Relaxed structures from a DFT study of the etch step (*Si)2(*SiCl)Si• + CH3F(g) → (*Si)2(*SiCl)SiF + CH3(g) (the dangling bond taking F from CH3F) on Si(100)-(2×1), with one Cl on each dimer atom

They can include metastable forms, forms that only their symmetry keeps from distorting, and reference structures, such as a clean host or a free molecule. Many lattices were held, and may come from another functional. Learned potentials proposed many of the starting structures, and made any amorphous part.

A slab (1 C, 7 Cl, 1 F, 19 H and 56 Si atoms, net moment 1 μB), relaxed in r2SCAN+rVV10 with the first 32 atoms held:
84
Lattice="10.8715 0 0 0 10.8715 0 0 0 27.5" pbc="T T F"
H 0.805 0.805 6.004
H 6.24 0.804 6
H 1.913 1.913 6.004
H 7.35 1.914 6
H 3.523 3.523 6.004
H 8.958 3.522 6
H 4.63 4.63 6.004
H 10.068 4.632 6
H 0.804 6.24 6
H 6.241 6.241 6.004
H 1.914 7.35 6
H 7.348 7.348 6.004
H 3.522 8.958 6
H 8.959 8.959 6.004
H 4.632 10.068 6
H 10.066 10.066 6.004
Si 0 0 6.927
Si 5.436 0 6.927
Si 2.718 2.718 6.927
Si 8.154 2.718 6.927
Si 0 5.436 6.927
Si 5.436 5.436 6.927
Si 2.718 8.154 6.927
Si 8.154 8.154 6.927
Si 4.077 1.359 8.286
Si 9.513 1.359 8.286
Si 1.359 4.077 8.286
Si 6.795 4.077 8.286
Si 4.077 6.795 8.286
Si 9.513 6.795 8.286
Si 1.359 9.513 8.286
Si 6.795 9.513 8.286
Si 8.129 0.024 9.642
Si 5.453 2.7 9.643
Si 10.85 2.739 9.64
Si 8.178 5.414 9.638
Si 2.695 5.458 9.642
Si 0.019 8.134 9.641
Si 5.416 8.174 9.64
Si 2.741 10.847 9.639
Si 1.358 1.355 10.912
Si 4.073 4.079 10.924
Si 6.799 6.794 10.914
Si 9.508 9.514 10.919
Si 6.79 1.362 11.076
Si 9.511 4.075 11.073
Si 1.356 6.797 11.072
Si 4.078 9.512 11.073
Si 10.868 0.003 12.236
Si 2.71 2.717 12.237
Si 5.435 5.443 12.237
Si 8.148 8.156 12.239
Si 5.431 0.002 12.473
Si 8.148 2.723 12.471
Si 10.866 5.439 12.467
Si 2.714 8.156 12.466
Si 9.572 1.295 13.718
Si 4.002 1.427 13.72
Si 1.418 4.017 13.711
Si 6.723 4.148 13.719
Si 4.134 6.732 13.714
Si 9.44 6.861 13.718
Si 6.855 9.449 13.724
Si 1.289 9.58 13.715
Si 2.203 0.508 14.928
Si 0.497 2.223 14.919
Si 4.915 3.234 14.921
Si 3.227 4.922 14.878
Si 7.64 5.946 14.929
Si 5.925 7.652 14.931
Si 10.367 8.656 14.925
Si 8.657 10.367 14.928
Cl 2.682 0.022 16.872
Cl 5.423 2.718 16.857
Cl 0.021 2.751 16.86
Cl 8.135 5.455 16.869
Cl 0.004 8.147 16.856
Cl 5.405 8.124 16.867
Cl 8.169 10.866 16.866
F 2.586 6.093 17.524
H 2.39 4.305 18.464
C 2.188 5.362 18.647
H 1.12 5.524 18.802
H 2.763 5.719 19.504

A slab (1 C, 7 Cl, 1 F, 19 H and 56 Si atoms, net moment 1 μB), relaxed in r2SCAN+rVV10 with the first 32 atoms held:
84
Lattice="10.8715 0 0 0 10.8715 0 0 0 27.5" pbc="T T F"
H 0.805 0.805 6.004
H 6.24 0.804 6
H 1.913 1.913 6.004
H 7.35 1.914 6
H 3.523 3.523 6.004
H 8.958 3.522 6
H 4.63 4.63 6.004
H 10.068 4.632 6
H 0.804 6.24 6
H 6.241 6.241 6.004
H 1.914 7.35 6
H 7.348 7.348 6.004
H 3.522 8.958 6
H 8.959 8.959 6.004
H 4.632 10.068 6
H 10.066 10.066 6.004
Si 0 0 6.927
Si 5.436 0 6.927
Si 2.718 2.718 6.927
Si 8.154 2.718 6.927
Si 0 5.436 6.927
Si 5.436 5.436 6.927
Si 2.718 8.154 6.927
Si 8.154 8.154 6.927
Si 4.077 1.359 8.286
Si 9.513 1.359 8.286
Si 1.359 4.077 8.286
Si 6.795 4.077 8.286
Si 4.077 6.795 8.286
Si 9.513 6.795 8.286
Si 1.359 9.513 8.286
Si 6.795 9.513 8.286
Si 8.132 0.022 9.641
Si 5.459 2.694 9.64
Si 10.85 2.74 9.64
Si 8.175 5.414 9.641
Si 2.696 5.458 9.64
Si 0.021 8.132 9.64
Si 5.414 8.176 9.64
Si 2.74 10.852 9.641
Si 1.36 1.362 10.92
Si 4.077 4.076 10.914
Si 6.794 6.795 10.918
Si 9.512 9.513 10.918
Si 6.796 1.358 11.075
Si 9.512 4.075 11.074
Si 1.358 6.795 11.072
Si 4.08 9.516 11.072
Si 0 0.001 12.237
Si 2.721 2.721 12.24
Si 5.436 5.431 12.235
Si 8.151 8.155 12.239
Si 5.438 0 12.474
Si 8.155 2.714 12.471
Si -0.001 5.435 12.467
Si 2.72 8.156 12.462
Si 9.579 1.289 13.722
Si 4.014 1.427 13.72
Si 1.426 4.016 13.719
Si 6.728 4.139 13.716
Si 4.142 6.729 13.71
Si 9.446 6.858 13.714
Si 6.863 9.447 13.727
Si 1.296 9.579 13.713
Si 2.214 0.505 14.927
Si 0.505 2.217 14.925
Si 4.934 3.222 14.934
Si 3.225 4.937 14.929
Si 7.649 5.937 14.926
Si 5.936 7.644 14.925
Si 10.379 8.647 14.926
Si 8.667 10.359 14.938
F 2.83 5.358 16.424
Cl 0.036 8.114 16.842
Cl 2.704 0.008 16.864
Cl 0.016 2.735 16.855
Cl 5.448 2.708 16.859
Cl 8.138 5.444 16.862
Cl 5.413 8.111 16.86
Cl 8.179 10.851 16.875
H 2.786 2.604 18.978
H 1.819 4.198 19.148
C 2.76 3.668 19.164
H 3.679 4.209 19.34

A slab (1 C, 7 Cl, 1 F, 19 H and 56 Si atoms, net moment 1 μB), relaxed in r2SCAN+rVV10 with the first 32 atoms held:
84
Lattice="10.8715 0 0 0 10.8715 0 0 0 27.5" pbc="T T F"
H 0.805 0.805 6.004
H 6.24 0.804 6
H 1.913 1.913 6.004
H 7.35 1.914 6
H 3.523 3.523 6.004
H 8.958 3.522 6
H 4.63 4.63 6.004
H 10.068 4.632 6
H 0.804 6.24 6
H 6.241 6.241 6.004
H 1.914 7.35 6
H 7.348 7.348 6.004
H 3.522 8.958 6
H 8.959 8.959 6.004
H 4.632 10.068 6
H 10.066 10.066 6.004
Si 0 0 6.927
Si 5.436 0 6.927
Si 2.718 2.718 6.927
Si 8.154 2.718 6.927
Si 0 5.436 6.927
Si 5.436 5.436 6.927
Si 2.718 8.154 6.927
Si 8.154 8.154 6.927
Si 4.077 1.359 8.286
Si 9.513 1.359 8.286
Si 1.359 4.077 8.286
Si 6.795 4.077 8.286
Si 4.077 6.795 8.286
Si 9.513 6.795 8.286
Si 1.359 9.513 8.286
Si 6.795 9.513 8.286
Si 8.13 0.023 9.642
Si 5.456 2.698 9.642
Si 10.851 2.738 9.64
Si 8.178 5.413 9.639
Si 2.695 5.458 9.641
Si 0.019 8.135 9.642
Si 5.415 8.175 9.64
Si 2.741 10.848 9.639
Si 1.358 1.355 10.915
Si 4.074 4.078 10.92
Si 6.799 6.796 10.914
Si 9.509 9.515 10.922
Si 6.793 1.36 11.076
Si 9.514 4.075 11.073
Si 1.357 6.797 11.071
Si 4.079 9.512 11.073
Si 10.868 0.005 12.24
Si 2.713 2.718 12.236
Si 5.435 5.44 12.234
Si 8.148 8.156 12.241
Si 5.434 0.001 12.473
Si 8.152 2.72 12.471
Si 10.869 5.439 12.467
Si 2.715 8.156 12.465
Si 9.574 1.297 13.726
Si 4.005 1.426 13.716
Si 1.423 4.018 13.713
Si 6.727 4.147 13.714
Si 4.136 6.73 13.711
Si 9.444 6.862 13.717
Si 6.857 9.449 13.729
Si 1.291 9.58 13.716
Si 2.208 0.507 14.926
Si 0.504 2.224 14.925
Si 4.923 3.231 14.918
Si 3.231 4.924 14.885
Si 7.645 5.942 14.926
Si 5.929 7.646 14.927
Si 10.371 8.653 14.928
Si 8.661 10.365 14.934
Cl 5.45 2.697 16.845
Cl 2.697 0.018 16.868
Cl 0.048 2.756 16.867
Cl 8.129 5.445 16.867
Cl 0.01 8.137 16.851
Cl 5.397 8.093 16.869
Cl 8.175 10.854 16.875
F 2.235 5.839 17.611
H 2.713 4.001 18.324
H 3.953 5.28 18.532
C 2.886 5.051 18.566
H 2.47 5.293 19.545

A slab (1 C, 7 Cl, 1 F, 19 H and 56 Si atoms, net moment 1 μB), relaxed in r2SCAN+rVV10 with the first 32 atoms held:
84
Lattice="10.8715 0 0 0 10.8715 0 0 0 27.5" pbc="T T F"
H 0.805 0.805 6.004
H 6.24 0.804 6
H 1.913 1.913 6.004
H 7.35 1.914 6
H 3.523 3.523 6.004
H 8.958 3.522 6
H 4.63 4.63 6.004
H 10.068 4.632 6
H 0.804 6.24 6
H 6.241 6.241 6.004
H 1.914 7.35 6
H 7.348 7.348 6.004
H 3.522 8.958 6
H 8.959 8.959 6.004
H 4.632 10.068 6
H 10.066 10.066 6.004
Si 0 0 6.927
Si 5.436 0 6.927
Si 2.718 2.718 6.927
Si 8.154 2.718 6.927
Si 0 5.436 6.927
Si 5.436 5.436 6.927
Si 2.718 8.154 6.927
Si 8.154 8.154 6.927
Si 4.077 1.359 8.286
Si 9.513 1.359 8.286
Si 1.359 4.077 8.286
Si 6.795 4.077 8.286
Si 4.077 6.795 8.286
Si 9.513 6.795 8.286
Si 1.359 9.513 8.286
Si 6.795 9.513 8.286
Si 8.13 0.024 9.641
Si 5.455 2.7 9.643
Si 10.85 2.738 9.64
Si 8.178 5.412 9.64
Si 2.695 5.458 9.641
Si 0.021 8.133 9.64
Si 5.416 8.174 9.64
Si 2.742 10.846 9.64
Si 1.359 1.355 10.913
Si 4.075 4.081 10.923
Si 6.798 6.795 10.916
Si 9.512 9.514 10.918
Si 6.793 1.361 11.075
Si 9.512 4.073 11.074
Si 1.358 6.796 11.073
Si 4.08 9.51 11.075
Si 10.869 0.004 12.236
Si 2.714 2.716 12.234
Si 5.433 5.444 12.241
Si 8.152 8.155 12.236
Si 5.434 0.003 12.472
Si 8.149 2.721 12.473
Si 10.87 5.436 12.466
Si 2.718 8.152 12.47
Si 9.575 1.294 13.722
Si 4.006 1.428 13.716
Si 1.425 4.014 13.711
Si 6.721 4.146 13.718
Si 4.133 6.726 13.727
Si 9.444 6.858 13.715
Si 6.862 9.449 13.719
Si 1.293 9.58 13.711
Si 2.208 0.507 14.925
Si 0.503 2.222 14.922
Si 4.92 3.228 14.928
Si 3.222 4.92 14.904
Si 7.641 5.945 14.925
Si 5.932 7.656 14.926
Si 10.374 8.651 14.921
Si 8.665 10.362 14.932
Cl 5.477 2.661 16.834
Cl 0.024 8.125 16.845
Cl 2.695 0.011 16.864
Cl 0.035 2.752 16.859
Cl 8.129 5.449 16.869
Cl 5.444 8.172 16.862
Cl 8.189 10.853 16.875
F 3.728 5.43 17.799
H 5.557 5.528 18.667
C 4.515 5.38 18.953
H 4.38 4.401 19.416
H 4.184 6.174 19.624
